Relaxed structures: Pnnm FeP2(010) on I-42d CuGaS2(103)

4 cells of FeP2(010) on 1 of CuGaS2(103), with [001] along [010]; the film is strained by −2.1% and −3.2% in the plane and +1.1% along its normal. The learned potential PET-MAD placed the film on the substrate, for up to three pairs of terminations. DFT then relaxed up to 6 Å on each side of the interface, with the rest of the substrate held and the rest of the film rigid, and the same atoms of each slab alone.

The interface (16 Cu, 32 Fe, 16 Ga, 64 P and 32 S atoms), relaxed in r2SCAN+rVV10:
160
Lattice="5.3055 0 0 -2.6528 9.5236 0 0 0 60.48" pbc="T T F"
S -1.63 8.848 7.44
Cu 2.532 0.661 8.066
S -1.418 5.256 8.057
Cu -0.427 7.234 8.46
Ga -0.41 3.707 9.143
S 4.034 1.616 9.226
Ga 2.722 9.225 9.416
S 1.332 7.414 9.847
Cu 2.847 5.596 10.053
S 1.325 3.845 10.584
Cu 2.58 1.969 10.984
S 1.306 0.111 11.332
Ga 0.02 7.828 11.669
S -1.345 6.007 12.032
Ga 0.003 4.203 12.437
S 3.979 2.358 12.78
Cu 0 0.533 13.145
S 1.329 8.23 13.509
Cu 2.653 6.403 13.874
S 1.326 4.579 14.239
Ga 2.653 2.75 14.602
S 1.324 0.923 14.967
Ga 0 8.62 15.331
S -1.326 6.791 15.694
Cu 0 4.967 16.059
S 3.982 3.14 16.424
Cu 0 1.313 16.788
S 1.326 9.012 17.154
Ga 2.653 7.183 17.516
S 1.324 5.357 17.881
Ga 2.653 3.53 18.245
S 1.326 1.701 18.608
Cu 0 9.4 18.974
S -1.324 7.573 19.338
Cu 0 5.747 19.702
S 3.979 3.922 20.068
Ga 0 2.093 20.431
S 3.977 0.267 20.795
Ga 2.653 7.963 21.159
S 1.326 6.135 21.522
Cu 2.653 4.31 21.888
S 1.329 2.483 22.252
Cu 2.653 0.657 22.616
S -1.326 8.356 22.982
Ga 0 6.527 23.345
S 3.977 4.7 23.709
Ga 0 2.873 24.073
S 3.979 1.045 24.436
Cu 2.628 8.721 24.791
S 1.331 6.886 25.163
Cu 2.711 5.095 25.596
S 1.306 3.3 25.927
Ga 2.609 1.453 26.18
S -1.311 9.124 26.577
Ga 0.009 7.285 26.989
S -1.341 5.505 27.484
S 4.044 1.863 27.896
Cu 0.086 3.758 27.863
Cu 2.567 9.495 28.281
S 1.265 7.743 28.776
Ga 2.626 5.976 29.338
Ga 2.585 1.99 29.563
S 1.457 4.004 29.717
S 0.993 0.43 30.225
P 0.441 6.662 31.58
P 3.138 6.71 31.592
P 3.284 1.957 31.751
P 0.465 1.863 31.862
Fe 1.801 3.467 32.437
Fe -0.797 3.509 32.54
Fe 1.782 8.223 32.521
Fe -0.863 8.281 32.451
P 3.142 5.098 33.117
P 3.139 0.291 33.184
P 0.503 5.132 33.168
P 0.453 0.25 33.288
P 1.815 2.724 34.5
P 4.477 2.737 34.539
P -0.827 7.476 34.487
P 1.799 7.485 34.526
Fe 3.141 5.921 35.229
Fe 0.487 1.141 35.278
Fe 3.136 1.157 35.25
Fe 0.489 5.907 35.261
P -0.84 4.349 36.026
P 1.817 4.339 36.002
P -0.831 9.092 36.009
P 1.805 9.103 36.031
P 0.488 1.947 37.337
P 3.141 1.947 37.337
P 0.488 6.709 37.337
P 3.141 6.709 37.337
Fe -0.839 3.53 38.091
Fe 1.814 3.53 38.091
Fe -0.839 8.292 38.091
Fe 1.814 8.292 38.091
P 0.49 0.352 38.848
P 3.142 0.352 38.848
P 0.49 5.114 38.848
P 3.142 5.114 38.848
P 1.817 2.734 40.176
P 4.47 2.734 40.176
P -0.836 7.496 40.176
P 1.817 7.496 40.176
Fe 0.49 1.152 40.933
Fe 3.143 1.152 40.933
Fe 0.49 5.914 40.933
Fe 3.143 5.914 40.933
P -0.838 4.329 41.688
P 1.815 4.329 41.688
P -0.838 9.091 41.688
P 1.815 9.091 41.688
P 0.488 1.947 43.023
P 3.141 1.947 43.023
P 0.488 6.709 43.023
P 3.141 6.709 43.023
Fe -0.839 3.53 43.777
Fe 1.814 3.53 43.777
Fe -0.839 8.292 43.777
Fe 1.814 8.292 43.777
P 0.49 0.352 44.534
P 3.142 0.352 44.534
P 0.49 5.114 44.534
P 3.142 5.114 44.534
P 1.817 2.734 45.861
P 4.47 2.734 45.861
P -0.836 7.496 45.861
P 1.817 7.496 45.861
Fe 0.49 1.152 46.619
Fe 3.143 1.152 46.619
Fe 0.49 5.914 46.619
Fe 3.143 5.914 46.619
P -0.838 4.329 47.374
P 1.815 4.329 47.374
P -0.838 9.091 47.374
P 1.815 9.091 47.374
P 0.491 1.955 48.691
P 3.144 1.955 48.691
P 0.491 6.717 48.691
P 3.144 6.717 48.691
Fe -0.836 3.521 49.438
Fe 1.816 3.521 49.438
Fe -0.836 8.283 49.438
Fe 1.817 8.283 49.438
P 0.491 0.337 50.188
P 3.144 0.337 50.188
P 0.491 5.099 50.188
P 3.144 5.099 50.188
P 1.816 2.679 51.527
P 4.469 2.679 51.527
P -0.836 7.441 51.527
P 1.816 7.441 51.527
Fe 0.49 1.067 52.178
Fe 3.143 1.067 52.178
Fe 0.49 5.829 52.178
Fe 3.143 5.829 52.178
P -0.84 4.263 53.1
P 1.812 4.263 53.1
P -0.84 9.025 53.1
P 1.812 9.025 53.1

The strained slab of Pnnm FeP2(010) alone (32 Fe and 64 P atoms), relaxed in r2SCAN+rVV10:
96
Lattice="5.3055 0 0 -2.6528 9.5236 0 0 0 34.56" pbc="T T F"
P 0.497 1.95 6.484
P 3.148 1.95 6.484
P 0.496 6.711 6.484
P 3.15 6.711 6.484
Fe -0.831 3.504 7.453
Fe 1.822 3.506 7.452
Fe -0.83 8.268 7.453
Fe 1.823 8.266 7.452
P 0.496 0.385 8.069
P 3.15 0.385 8.069
P 0.495 5.147 8.069
P 3.15 5.147 8.069
P 1.822 2.756 9.436
P 4.475 2.756 9.437
P -0.83 7.518 9.436
P 1.823 7.518 9.436
Fe 0.496 1.186 10.182
Fe 3.149 1.186 10.182
Fe 0.497 5.947 10.182
Fe 3.15 5.947 10.182
P -0.83 4.375 10.934
P 1.823 4.375 10.935
P -0.831 9.137 10.935
P 1.822 9.136 10.934
P 0.497 1.978 12.262
P 3.15 1.978 12.262
P 0.497 6.739 12.262
P 3.15 6.739 12.262
Fe -0.83 3.561 13.016
Fe 1.823 3.561 13.016
Fe -0.83 8.323 13.016
Fe 1.823 8.323 13.016
P 0.498 0.383 13.773
P 3.151 0.383 13.773
P 0.499 5.145 13.773
P 3.151 5.145 13.773
P 1.826 2.765 15.1
P 4.478 2.765 15.1
P -0.827 7.527 15.1
P 1.826 7.527 15.1
Fe 0.499 1.183 15.857
Fe 3.152 1.183 15.857
Fe 0.499 5.945 15.857
Fe 3.152 5.945 15.857
P -0.829 4.36 16.613
P 1.824 4.36 16.613
P -0.829 9.121 16.613
P 1.824 9.121 16.613
P 0.497 1.978 17.948
P 3.15 1.978 17.948
P 0.497 6.739 17.948
P 3.15 6.739 17.948
Fe -0.83 3.561 18.702
Fe 1.823 3.561 18.702
Fe -0.83 8.323 18.702
Fe 1.823 8.323 18.702
P 0.498 0.383 19.459
P 3.151 0.383 19.459
P 0.499 5.145 19.459
P 3.151 5.145 19.459
P 1.826 2.765 20.786
P 4.478 2.765 20.786
P -0.827 7.527 20.786
P 1.826 7.527 20.786
Fe 0.499 1.183 21.543
Fe 3.152 1.183 21.543
Fe 0.499 5.945 21.543
Fe 3.152 5.945 21.543
P -0.829 4.36 22.299
P 1.824 4.36 22.299
P -0.829 9.121 22.299
P 1.824 9.121 22.299
P 0.5 1.986 23.615
P 3.153 1.986 23.615
P 0.5 6.748 23.615
P 3.153 6.748 23.615
Fe -0.827 3.552 24.363
Fe 1.825 3.552 24.363
Fe -0.827 8.313 24.363
Fe 1.825 8.313 24.363
P 0.5 0.368 25.112
P 3.153 0.368 25.112
P 0.5 5.13 25.112
P 3.153 5.13 25.112
P 1.825 2.71 26.452
P 4.478 2.71 26.452
P -0.828 7.471 26.452
P 1.825 7.471 26.452
Fe 0.499 1.098 27.102
Fe 3.152 1.098 27.102
Fe 0.499 5.859 27.102
Fe 3.152 5.859 27.102
P -0.831 4.294 28.025
P 1.821 4.294 28.025
P -0.831 9.056 28.025
P 1.821 9.056 28.025

The interface (16 Cu, 32 Fe, 16 Ga, 64 P and 32 S atoms), relaxed in r2SCAN+rVV10:
160
Lattice="5.3055 0 0 -2.6528 9.5236 0 0 0 60.48" pbc="T T F"
S 3.842 0.803 7.388
S 1.322 6.67 8.207
Ga 2.185 8.774 8.402
S 1.344 3.039 9.113
Ga 2.302 5.022 9.309
Cu 2.83 1.152 9.354
S -1.349 8.917 9.839
Cu 0.097 7.101 10.113
S -1.229 5.278 10.633
Ga 0.002 3.321 10.913
S 3.947 1.549 11.32
Ga 2.679 9.28 11.691
S 1.323 7.458 12.033
Cu 2.633 5.607 12.386
S 1.314 3.783 12.77
Cu 2.653 1.97 13.144
S 1.326 0.145 13.51
Ga 0 7.84 13.873
S -1.329 6.013 14.237
Ga 0 4.187 14.601
S 3.979 2.358 14.964
Cu 0 0.533 15.33
S 1.329 8.23 15.694
Cu 2.653 6.403 16.059
S 1.326 4.579 16.424
Ga 2.653 2.75 16.787
S 1.324 0.923 17.151
Ga 0 8.62 17.516
S -1.326 6.791 17.879
Cu 0 4.967 18.244
S 3.982 3.14 18.608
Cu 0 1.313 18.973
S 1.326 9.012 19.338
Ga 2.653 7.183 19.701
S 1.324 5.357 20.066
Ga 2.653 3.53 20.43
S 1.326 1.701 20.793
Cu 0 9.4 21.159
S -1.324 7.573 21.523
Cu 0 5.747 21.887
S 3.979 3.922 22.253
Ga 0 2.093 22.616
S 3.977 0.267 22.98
Ga 2.653 7.963 23.344
S 1.326 6.135 23.707
Cu 2.653 4.31 24.073
S 1.329 2.483 24.437
Cu 2.653 0.657 24.801
S -1.303 8.322 25.126
Ga 0.06 6.51 25.62
S 3.978 4.705 25.959
Ga 0.031 2.895 26.253
S 4.02 1.063 26.55
Cu 2.478 8.637 26.847
S 1.39 6.788 27.518
Cu 2.847 5.035 27.967
S 1.38 3.235 28.084
S -1.092 8.932 28.292
Ga 2.655 1.369 28.364
Ga 0.023 7.295 29.429
Cu 2.592 9.202 29.649
Cu -0.223 3.361 29.653
S -1.265 5.502 29.863
S 3.982 1.379 30.169
P 2.542 3.587 31.671
P 0.05 8.342 31.711
P 2.626 8.353 31.699
P 0.14 3.587 31.814
Fe 3.957 0.45 32.517
Fe -1.322 5.11 32.5
Fe 1.328 0.367 32.558
Fe 1.351 5.197 32.657
P 2.626 2.031 33.231
P -0.019 6.75 33.222
P 2.699 6.764 33.228
P 0.019 1.981 33.279
P 3.984 4.378 34.545
P 1.334 4.407 34.618
P -1.319 9.159 34.572
P 1.33 9.164 34.559
Fe 0.004 2.815 35.335
Fe 2.659 2.821 35.329
Fe 0.004 7.59 35.31
Fe 2.664 7.59 35.314
P 1.337 1.248 36.078
P 3.982 1.243 36.078
P -1.319 6.001 36.058
P 1.334 6.027 36.095
P 0.008 3.621 37.402
P 2.661 3.621 37.402
P 0.008 8.383 37.402
P 2.661 8.383 37.402
Fe 1.334 0.443 38.156
Fe 3.987 0.443 38.156
Fe -1.319 5.204 38.156
Fe 1.334 5.204 38.156
P 0.01 2.026 38.913
P 2.663 2.026 38.913
P 0.01 6.788 38.913
P 2.663 6.788 38.913
P 1.337 4.408 40.241
P 3.99 4.408 40.241
P -1.316 9.17 40.241
P 1.337 9.17 40.241
Fe 0.011 2.826 40.998
Fe 2.663 2.826 40.998
Fe 0.011 7.588 40.998
Fe 2.663 7.588 40.998
P 1.335 1.241 41.753
P 3.988 1.241 41.753
P -1.318 6.003 41.753
P 1.335 6.003 41.753
P 0.008 3.621 43.088
P 2.661 3.621 43.088
P 0.008 8.383 43.088
P 2.661 8.383 43.088
Fe 1.334 0.443 43.842
Fe 3.987 0.443 43.842
Fe -1.319 5.204 43.842
Fe 1.334 5.204 43.842
P 0.01 2.026 44.599
P 2.663 2.026 44.599
P 0.01 6.788 44.599
P 2.663 6.788 44.599
P 1.337 4.408 45.926
P 3.99 4.408 45.926
P -1.316 9.17 45.926
P 1.337 9.17 45.926
Fe 0.011 2.826 46.684
Fe 2.663 2.826 46.684
Fe 0.011 7.588 46.684
Fe 2.663 7.588 46.684
P 1.335 1.241 47.439
P 3.988 1.241 47.439
P -1.318 6.003 47.439
P 1.335 6.003 47.439
P 0.011 3.63 48.755
P 2.664 3.63 48.755
P 0.011 8.391 48.755
P 2.664 8.391 48.755
Fe 1.337 0.433 49.503
Fe 3.99 0.433 49.503
Fe -1.316 5.195 49.503
Fe 1.337 5.195 49.503
P 0.012 2.012 50.253
P 2.664 2.012 50.253
P 0.012 6.773 50.253
P 2.664 6.773 50.253
P 1.337 4.353 51.592
P 3.989 4.353 51.592
P -1.316 9.115 51.592
P 1.337 9.115 51.592
Fe 0.01 2.741 52.243
Fe 2.663 2.741 52.243
Fe 0.01 7.503 52.243
Fe 2.663 7.503 52.243
P 1.333 1.175 53.165
P 3.986 1.175 53.165
P -1.32 5.937 53.165
P 1.333 5.937 53.165
